Relaxed structures from a DFT study of randomly placed Ge atoms on Si sites in CoSi2 (Fm-3m); 5.8 per 100 lattice sites, or 9% of the Si sites

They can include metastable forms, forms that only their symmetry keeps from distorting, and reference structures, such as a clean host or a free molecule. Many lattices were held, and may come from another functional. Learned potentials proposed many of the starting structures, and made any amorphous part.

A periodic cell (69 Co, 12 Ge and 126 Si atoms), relaxed in PBEsol with the lattice free:
207
Lattice="5.3234 -8.0206 8.043 -10.6377 -8.0073 -2.6737 7.9607 -7.9898 -10.6767" pbc="T T T"
Si -1.334 -14.683 -12.01
Co -0.015 -16.011 -10.657
Co -2.672 -13.379 -10.718
Co 7.959 -7.989 -10.668
Co 2.616 -13.356 -10.642
Co 5.318 -10.632 -10.641
Si -1.339 -17.342 -9.318
Si 1.315 -17.336 -9.32
Si -3.996 -14.712 -9.338
Si -1.347 -14.7 -9.329
Si 1.314 -14.687 -9.32
Si 3.967 -14.671 -9.32
Ge -1.315 -12.011 -9.342
Si 1.335 -11.994 -9.328
Si 3.973 -12 -9.298
Si 6.599 -11.992 -9.321
Si 3.962 -9.317 -9.33
Si 6.64 -9.319 -9.322
Co -0.003 -18.669 -7.981
Co -2.67 -16.013 -7.988
Co 2.648 -16.007 -7.988
Co -5.347 -13.372 -7.991
Co 0.009 -13.363 -7.971
Co 5.297 -13.334 -7.988
Co -2.696 -10.653 -7.996
Co 2.644 -10.662 -7.996
Co 7.94 -10.642 -7.965
Co 5.299 -7.995 -8.002
Si -1.341 -17.34 -6.655
Si 1.325 -17.34 -6.65
Si -4 -14.679 -6.663
Si -1.339 -14.687 -6.654
Si 1.324 -14.679 -6.651
Si 3.974 -14.676 -6.653
Si -6.637 -12.035 -6.674
Si 1.329 -12.01 -6.658
Si 3.97 -11.996 -6.654
Si 6.629 -12.004 -6.652
Si -4.011 -9.324 -6.675
Ge -1.309 -9.339 -6.675
Si 1.345 -9.328 -6.667
Si 3.984 -9.336 -6.665
Si 6.622 -9.324 -6.652
Si 3.968 -6.666 -6.675
Si 1.315 -20.005 -6.65
Si 3.971 -20.017 -6.64
Si 3.965 -17.329 -6.643
Si 6.594 -14.66 -6.642
Si -3.996 -12.018 -6.641
Si -1.34 -12.033 -6.633
Si 9.289 -11.965 -6.616
Co 2.647 -18.672 -5.316
Co -0.008 -16.008 -5.324
Co 5.299 -16.001 -5.309
Co -2.671 -13.35 -5.324
Co 2.654 -13.339 -5.325
Co 7.944 -13.315 -5.292
Co -5.318 -10.691 -5.315
Co 0.018 -10.693 -5.304
Co 5.304 -10.668 -5.326
Co -2.66 -7.999 -5.342
Co 2.655 -8.002 -5.333
Si 1.326 -20.022 -4.011
Si 3.968 -20.01 -4
Si 6.609 -20.024 -3.962
Si -1.342 -17.341 -4.003
Si 1.317 -17.337 -3.992
Si 3.98 -17.345 -3.985
Si 6.626 -17.32 -3.969
Si 9.301 -17.314 -3.958
Si -3.999 -14.684 -3.999
Si -1.34 -14.677 -3.994
Si 1.325 -14.678 -3.997
Si 3.976 -14.665 -3.985
Si 6.639 -14.678 -3.975
Si 11.965 -14.673 -3.964
Si -6.656 -12.015 -3.995
Si -3.997 -12.015 -3.991
Si -1.337 -12.014 -3.992
Si 1.33 -12.015 -3.988
Si 3.989 -12.012 -3.993
Si 6.626 -11.991 -3.982
Si 9.303 -12.003 -3.973
Si -3.995 -9.37 -3.997
Si -9.311 -9.335 -3.996
Si -6.663 -9.333 -3.978
Si -1.338 -9.34 -3.97
Si 1.335 -9.346 -3.997
Si 3.98 -9.335 -3.997
Si 6.642 -9.345 -3.99
Ge -4.001 -6.693 -3.987
Si -1.292 -6.675 -4.007
Si 1.324 -6.695 -4.005
Si 3.982 -6.688 -3.99
Ge 1.334 -3.997 -4.01
Si 9.291 -14.666 -3.948
Co -0.025 -18.663 -2.683
Co 5.326 -18.658 -2.653
Co -2.672 -16.007 -2.667
Co 2.65 -16.005 -2.663
Co -5.323 -13.342 -2.668
Co -0.007 -13.347 -2.665
Co 5.314 -13.339 -2.654
Co -7.972 -10.661 -2.677
Co -2.671 -10.675 -2.66
Co 2.667 -10.679 -2.666
Co 7.97 -10.672 -2.654
Co 0 -8.01 -2.662
Co 5.316 -8.011 -2.663
Co 7.968 -16.006 -2.633
Co 10.628 -13.339 -2.643
Co -5.349 -8.031 -2.636
Co -2.597 -5.352 -2.64
Co 2.667 -5.359 -2.643
Si -1.339 -17.337 -1.36
Si -1.344 -12.018 -1.361
Si 1.337 -9.339 -1.361
Ge 1.286 -20.029 -1.318
Si 6.652 -17.351 -1.303
Si 1.326 -17.324 -1.326
Si 3.977 -17.311 -1.338
Si -4.004 -14.68 -1.34
Si -1.34 -14.679 -1.333
Si 1.326 -14.668 -1.336
Si 3.996 -14.681 -1.327
Si 6.643 -14.665 -1.318
Si 9.308 -14.683 -1.303
Si 11.94 -14.685 -1.306
Si -6.619 -12.004 -1.329
Si -3.996 -12.01 -1.328
Si 1.335 -12.018 -1.342
Si 3.989 -12.005 -1.328
Si 6.653 -12.016 -1.325
Si 9.294 -12.006 -1.319
Si -6.656 -9.355 -1.31
Si -9.316 -9.314 -1.323
Si -3.997 -9.348 -1.321
Si -1.337 -9.342 -1.328
Si 3.995 -9.348 -1.332
Si 6.642 -9.336 -1.328
Si -6.663 -6.68 -1.319
Si -3.994 -6.707 -1.292
Si -1.331 -6.693 -1.318
Si 1.324 -6.678 -1.328
Si 3.997 -6.67 -1.331
Ge -3.995 -4 -1.299
Si -1.299 -3.991 -1.314
Si 1.321 -4.003 -1.325
Co 0.007 -15.994 -0.01
Co 5.342 -15.994 0.006
Co -2.695 -13.363 -0.014
Co 7.981 -13.35 0.017
Co 2.67 -13.349 -0.004
Co -5.319 -10.676 0.019
Co -0.002 -10.68 -0.039
Co 5.325 -10.676 0.001
Co -2.667 -8.016 0.016
Co 2.685 -7.991 -0.014
Co -0.026 -5.361 0.002
Si -1.353 -14.685 1.342
Si 1.338 -14.689 1.321
Si 3.984 -14.659 1.347
Ge -1.345 -12.007 1.341
Si 1.358 -12.04 1.312
Si 4.008 -12.017 1.337
Si 6.64 -12.014 1.315
Ge 1.333 -9.347 1.345
Si 4.029 -9.333 1.334
Si 6.65 -9.34 1.341
Si 1.334 -6.674 1.323
Si 3.998 -6.673 1.344
Ge -1.335 -17.356 1.36
Si -3.991 -14.679 1.356
Si 6.663 -14.69 1.358
Si -6.638 -12.011 1.364
Si -4.025 -12.015 1.353
Si 9.281 -12.022 1.355
Si -3.994 -9.349 1.355
Si -1.368 -9.324 1.351
Si -1.342 -6.677 1.352
Ge 1.326 -4.004 1.362
Co 7.974 -10.674 2.648
Co -2.689 -16.003 2.717
Co -0.024 -13.377 2.673
Co 5.314 -13.37 2.669
Co -5.314 -13.349 2.703
Co -2.687 -10.668 2.714
Co 2.72 -10.673 2.68
Co -0.042 -8.01 2.694
Co 5.323 -8.001 2.679
Co 2.712 -5.336 2.696
Si -4.005 -14.685 4.044
Si -1.359 -14.699 4.042
Ge 1.333 -11.998 4.009
Si 4.003 -12.02 4.035
Si -1.344 -9.344 4.033
Si 4.002 -9.337 4.03
Si 6.614 -9.313 4.028
Ge 1.337 -6.672 4.033
Si 4.027 -6.677 4.035
Si -1.369 -12.018 4.062
Si 1.335 -9.337 4.059
Co -2.661 -13.369 5.38
Co 5.306 -10.657 5.395
Co -0.038 -10.647 5.378
Co 2.692 -8.025 5.391
Si 3.991 -9.344 6.726

A periodic cell (69 Co, 12 Ge and 126 Si atoms), relaxed in PBEsol with the lattice free:
207
Lattice="8.0207 8.0158 -5.3332 -10.6827 8.0088 -2.6598 -0.0051 8.0059 13.311" pbc="T T T"
Si -3.996 14.687 -6.656
Si -1.33 14.697 -6.653
Co 8.016 8.019 -5.318
Co -0.02 10.667 -5.309
Co -2.666 13.361 -5.325
Si 4.009 6.641 -3.987
Si -1.338 9.343 -3.986
Si 1.306 9.338 -4.024
Ge 4.013 9.345 -3.996
Si 6.709 9.35 -3.992
Si -3.994 9.354 -3.997
Si -6.674 12.012 -3.984
Si -3.99 12.024 -3.995
Si -1.333 12.023 -3.992
Si 1.341 12.033 -3.977
Si 4.018 12.058 -4.004
Si -3.997 14.677 -3.989
Si -1.325 14.698 -4.012
Si 1.342 14.7 -4.004
Co 2.674 5.332 -2.652
Co -5.322 8.028 -2.664
Co -0.021 7.986 -2.673
Co -8.007 10.683 -2.654
Co -2.664 10.689 -2.668
Co 2.675 10.728 -2.671
Co -5.328 13.337 -2.665
Co -0.001 13.369 -2.681
Co -2.66 16.016 -2.68
Co 5.369 7.985 -2.648
Si 1.342 14.698 -1.352
Si -3.974 17.352 -1.359
Si -3.975 4.012 -1.323
Si -1.337 4.014 -1.328
Si 1.336 4.003 -1.321
Si 1.326 6.635 -1.33
Si -6.664 6.724 -1.324
Si -4.001 6.683 -1.334
Si -1.335 6.674 -1.322
Si 4.018 6.667 -1.336
Si -6.672 9.348 -1.335
Si -1.365 9.348 -1.336
Si 4.04 9.346 -1.337
Si 6.69 9.348 -1.34
Si -9.343 9.352 -1.322
Si -3.993 9.353 -1.335
Ge 1.336 9.351 -1.341
Si -6.667 12.008 -1.331
Si -3.998 12.011 -1.334
Si -1.328 12.028 -1.35
Si 4.013 12.033 -1.342
Si 1.33 12.059 -1.338
Si -3.991 14.683 -1.346
Si -1.333 14.688 -1.347
Si -1.33 17.352 -1.344
Co -2.649 2.686 -0.006
Co -0.009 5.332 0.008
Co -5.322 5.374 0.017
Co -8.012 8.022 0.001
Co -2.672 8.013 -0.001
Co 2.668 7.964 -0.004
Co -5.332 10.672 -0.01
Co -0.025 10.713 0.004
Co 5.366 10.711 -0.033
Co -2.659 13.349 -0.02
Co 2.671 13.368 -0.019
Co -5.289 16.018 -0.013
Co 0.005 16.017 -0.022
Co -2.688 18.665 -0.027
Si -1.336 4.007 1.342
Si 1.323 3.993 1.324
Si 4.01 6.631 1.294
Si -3.997 6.69 1.337
Si -1.346 6.669 1.321
Si 1.33 6.666 1.333
Si -9.353 9.338 1.329
Si -6.668 9.342 1.325
Si -4.005 9.343 1.326
Si 1.299 9.35 1.32
Si -1.339 9.35 1.321
Ge 4.011 9.354 1.326
Si -9.352 12.001 1.333
Si -6.673 11.969 1.327
Si -3.985 12.004 1.307
Si -1.342 12.022 1.329
Si 1.332 12.037 1.315
Si 6.68 12.018 1.325
Si 4.012 12.059 1.305
Ge -6.672 14.676 1.294
Si -3.964 14.674 1.323
Si -1.329 14.686 1.312
Si 1.33 14.682 1.314
Si 4.012 14.69 1.317
Si -1.328 17.318 1.316
Si 1.349 17.338 1.313
Si -3.997 17.356 1.33
Ge -1.339 20.011 1.311
Co 2.647 5.301 2.642
Co -0.031 7.989 2.638
Co 2.67 10.741 2.646
Co -5.29 13.294 2.647
Co -0.009 13.362 2.649
Co 5.346 13.357 2.648
Co 2.657 15.99 2.637
Co -0.001 2.667 2.667
Co -2.671 5.347 2.665
Co -5.341 8.014 2.658
Co -8.016 10.659 2.656
Co -2.669 10.676 2.651
Co -2.664 16.018 2.654
Co 0.041 18.64 2.657
Co -2.711 21.391 2.668
Si -1.337 4.007 3.98
Si 1.298 6.639 3.984
Si -4.011 6.677 3.985
Si -1.342 6.673 3.994
Si -6.679 9.334 3.99
Si -4.002 9.34 3.98
Si -1.37 9.344 3.991
Ge 1.321 9.363 3.974
Si 4.037 9.378 4.01
Si -9.356 11.997 3.953
Si -6.669 11.972 3.983
Si -3.992 11.999 3.996
Si -1.34 12.021 3.978
Si 4.008 12.028 3.988
Si 6.652 12.019 3.977
Si 1.325 12.058 3.988
Ge -6.655 14.68 3.984
Si -3.971 14.681 3.985
Si -1.334 14.678 3.989
Si 1.335 14.685 3.989
Si 4.01 14.654 3.99
Si 6.67 14.691 3.984
Si -1.335 17.32 3.998
Si 1.315 17.332 4
Si -6.673 17.391 3.996
Si -3.992 17.362 3.978
Si -4.031 20.027 4.003
Ge -1.326 20.022 4.019
Co -0.014 5.327 5.322
Co -2.675 8.001 5.319
Co 2.646 8.03 5.332
Co -5.332 10.661 5.316
Co -0.031 10.71 5.331
Co 5.351 10.692 5.32
Co -8.027 13.319 5.297
Co -2.667 13.345 5.319
Co 2.671 13.352 5.325
Co -0.006 15.999 5.331
Co 5.361 15.996 5.345
Co -5.291 16.063 5.321
Co -2.687 18.667 5.346
Co 2.673 18.684 5.33
Co 0.006 21.413 5.327
Si -1.348 6.666 6.645
Si 1.301 6.672 6.649
Si -4.006 9.332 6.627
Si -1.344 9.349 6.644
Si -3.998 12.01 6.646
Si 4.011 12.029 6.648
Si 1.323 9.36 6.653
Si -6.64 11.971 6.654
Si -1.34 12.023 6.658
Si 1.327 12.022 6.651
Si -9.384 14.681 6.658
Ge -6.674 14.689 6.682
Si -3.968 14.687 6.65
Si -1.338 14.678 6.662
Si 1.33 14.667 6.655
Si 4.011 14.678 6.659
Si 6.677 14.686 6.672
Si -1.335 17.344 6.657
Si 1.333 17.319 6.654
Si 4.011 17.347 6.659
Si -6.638 17.394 6.653
Si -3.996 17.361 6.676
Si -4.006 20.025 6.66
Si -1.364 20.029 6.688
Ge 1.334 20.033 6.663
Co -0.034 7.996 7.962
Co -2.659 10.694 7.967
Co 2.686 10.715 7.968
Co -5.308 13.335 7.999
Co -0.008 13.348 7.989
Co 5.342 13.347 7.996
Co -8.01 16.035 8.031
Co -2.667 16.019 7.993
Co 2.652 15.983 7.976
Co -5.334 18.702 8
Ge -4.01 9.331 9.311
Si -1.345 9.343 9.325
Ge 1.333 9.356 9.316
Si -6.645 12.01 9.292
Si -3.997 12.032 9.33
Si -1.342 12.016 9.32
Si 1.327 12.045 9.32
Si 4.009 12.018 9.326
Si -9.359 14.72 9.323
Si -4.001 14.692 9.322
Si -1.343 14.675 9.316
Si 1.33 14.677 9.327
Si -6.669 17.366 9.325
Si -6.664 14.688 9.355
Co -0.024 10.7 10.672
Co -2.672 13.355 10.654
Si -1.338 9.341 11.986
Si 1.324 9.352 12.021

A periodic cell (69 Co, 12 Ge and 126 Si atoms), relaxed in PBEsol with the lattice free:
207
Lattice="10.6843 -2.685 7.9847 2.6572 13.3493 -0.0067 -5.3512 2.6705 13.3151" pbc="T T T"
Si 1.33 1.366 1.307
Si 1.327 3.981 1.331
Ge 1.319 6.669 1.335
Si 1.317 9.359 1.334
Ge 3.989 12.008 1.357
Co 2.714 0.004 2.674
Co -0.031 2.69 2.653
Co 2.679 5.318 2.68
Co 5.333 7.997 2.668
Co 2.63 10.651 2.684
Si -1.371 1.339 4.002
Ge 1.325 1.337 4.001
Si 4.036 1.343 4.007
Si 1.326 4.028 4.001
Si 3.994 4 4.004
Si 1.318 6.667 4.022
Si 3.999 6.662 3.994
Si 6.668 6.66 3.986
Si 1.312 9.333 3.998
Si 3.994 9.331 3.992
Si 6.668 9.334 3.964
Si 1.311 12.014 3.993
Si 3.979 11.987 4.022
Si 6.668 12.01 3.994
Co 5.342 -0.003 5.333
Co 8.006 2.665 5.321
Co -0.018 5.333 5.33
Co 5.335 5.328 5.316
Co 2.662 7.996 5.315
Co 8.026 7.984 5.301
Co -0.016 10.68 5.32
Co 5.318 10.689 5.305
Co 2.627 13.334 5.342
Co 2.678 2.683 5.352
Si 9.334 1.322 6.648
Si 6.669 3.991 6.647
Si 6.675 6.634 6.62
Si -1.354 6.669 6.646
Si 3.994 6.66 6.643
Si 9.34 6.656 6.647
Si 1.321 9.339 6.616
Si 3.963 9.339 6.642
Si 3.995 12.017 6.647
Si 6.676 -1.338 6.66
Si -1.349 1.339 6.658
Si 1.327 1.331 6.69
Si 4.002 1.334 6.659
Si 6.676 1.331 6.658
Si -1.351 4.005 6.658
Si 1.319 4.002 6.651
Si 4.011 4.001 6.657
Si 9.342 3.981 6.65
Si 1.328 6.663 6.651
Ge 6.67 9.338 6.652
Si 9.354 9.332 6.659
Si 1.31 12.01 6.652
Si 6.667 12.035 6.654
Co 10.643 -2.647 7.991
Co 2.672 -0.002 7.989
Co 8.003 0 7.988
Co 10.657 2.633 7.968
Co -0.015 2.67 7.985
Co 5.34 2.662 7.979
Co 2.665 5.329 7.973
Co 8.025 5.307 7.965
Co -0.025 7.985 7.955
Co 5.29 7.997 7.977
Co 10.664 7.991 7.985
Co 2.672 10.695 7.959
Co 8.022 10.696 8.004
Co -0.021 13.349 7.974
Si 6.683 -1.336 9.326
Si 9.327 -1.336 9.326
Si -1.348 1.34 9.308
Si 1.327 1.331 9.311
Si 4.017 1.323 9.308
Si 6.669 1.326 9.319
Si 9.334 1.326 9.316
Si -1.343 4.015 9.304
Si 1.329 3.996 9.279
Si 4.004 3.997 9.303
Si 6.671 3.961 9.315
Si 9.309 3.981 9.318
Si 1.326 6.644 9.306
Si -1.352 6.679 9.304
Si 3.967 6.657 9.315
Ge 6.672 6.666 9.313
Si 9.361 6.656 9.322
Si -1.374 9.334 9.304
Ge 1.325 9.335 9.306
Si 4.019 9.343 9.312
Si 9.333 9.335 9.318
Si 11.972 9.332 9.318
Si 6.676 9.362 9.341
Si -1.326 12.012 9.309
Si 1.314 12.035 9.303
Si 3.996 12.009 9.283
Si 6.665 12.019 9.316
Co 5.344 -0.004 10.649
Co 2.692 2.644 10.616
Co -2.661 2.692 10.626
Co -0.029 5.36 10.622
Co -2.679 8.005 10.645
Co 5.346 10.663 10.635
Co 10.666 10.67 10.647
Co 2.634 13.36 10.615
Co 8.005 2.651 10.656
Co 5.323 5.311 10.655
Co 10.647 5.331 10.674
Co 2.679 7.988 10.661
Co 8.022 8.016 10.669
Co -0.034 10.682 10.655
Ge 1.333 4.008 11.947
Si 1.337 1.33 11.972
Si 4.008 1.33 11.971
Si 6.674 1.322 11.983
Si 9.334 1.321 11.984
Si -4.018 4.038 11.979
Si -1.37 4.01 11.976
Si 4.028 3.991 11.979
Si 6.673 3.991 11.976
Si 9.332 3.982 11.986
Si -1.347 6.675 11.974
Si 1.323 6.7 11.98
Si 4.014 6.667 11.973
Si 6.669 6.662 12.005
Si 9.329 6.661 11.986
Si -1.353 9.335 11.978
Si 1.318 9.339 12.005
Si 3.998 9.31 11.982
Si 6.667 9.339 11.98
Si 9.343 9.336 11.982
Si -1.359 11.983 11.978
Si 1.297 12.001 11.97
Ge 3.981 12.005 11.978
Si 6.696 12.011 11.976
Si 9.332 12.008 11.973
Ge -1.347 14.689 11.964
Si 1.334 14.673 11.967
Co 8.005 -0.008 13.314
Co -0.041 2.637 13.308
Co 5.342 2.66 13.306
Co 8 5.321 13.308
Co -2.675 5.351 13.311
Co 2.705 5.374 13.308
Co -0.021 8.006 13.309
Co 5.336 8.003 13.311
Co -2.679 10.684 13.297
Co 2.638 10.65 13.332
Co 8.006 10.672 13.303
Co 0.015 13.304 13.32
Co 5.347 13.36 13.319
Si 1.331 1.301 14.647
Si 4.01 1.334 14.619
Si 6.672 1.325 14.637
Si -1.37 4.01 14.644
Si 4.029 3.997 14.64
Si 6.669 3.995 14.639
Si -1.349 6.678 14.647
Si 1.322 6.7 14.638
Si 4.007 6.677 14.647
Si 6.666 6.658 14.636
Si 9.34 6.65 14.626
Si -1.33 9.334 14.647
Si 3.991 9.327 14.638
Si 6.672 9.338 14.607
Si 9.334 9.33 14.63
Si 6.664 12.003 14.63
Si 9.337 12 14.625
Si 1.343 14.673 14.647
Ge 1.323 4.012 14.663
Si 1.317 9.334 14.652
Si -1.356 11.976 14.651
Si 1.322 11.997 14.651
Si 3.985 12.011 14.661
Co 8.021 7.975 15.94
Co 5.31 10.685 15.943
Co 5.357 -0.028 15.95
Co 2.668 2.663 15.98
Co 8 2.662 15.964
Co 5.335 5.333 15.97
Co -0.031 5.367 15.995
Co 2.658 8 15.972
Co 2.653 13.342 15.979
Si 1.299 1.332 17.314
Ge 4.008 1.321 17.313
Si 6.697 1.33 17.298
Si 1.322 4.001 17.338
Si 4 4.03 17.308
Si 6.669 3.99 17.299
Si 6.668 6.633 17.298
Si 1.325 6.673 17.307
Si 3.987 6.662 17.299
Si 3.969 9.331 17.295
Ge 6.654 9.315 17.288
Si 3.989 12.001 17.303
Si 6.656 12.004 17.296
Si 9.329 11.997 17.264
Co 5.306 7.974 18.648
Co 7.99 10.66 18.631
Co 5.351 2.685 18.653
Co 5.298 13.328 18.65
Si 6.659 6.651 19.936
Si 3.986 1.34 19.996
Si 6.673 4.003 19.97
Si 6.651 9.326 19.992
Si 6.626 11.998 19.967
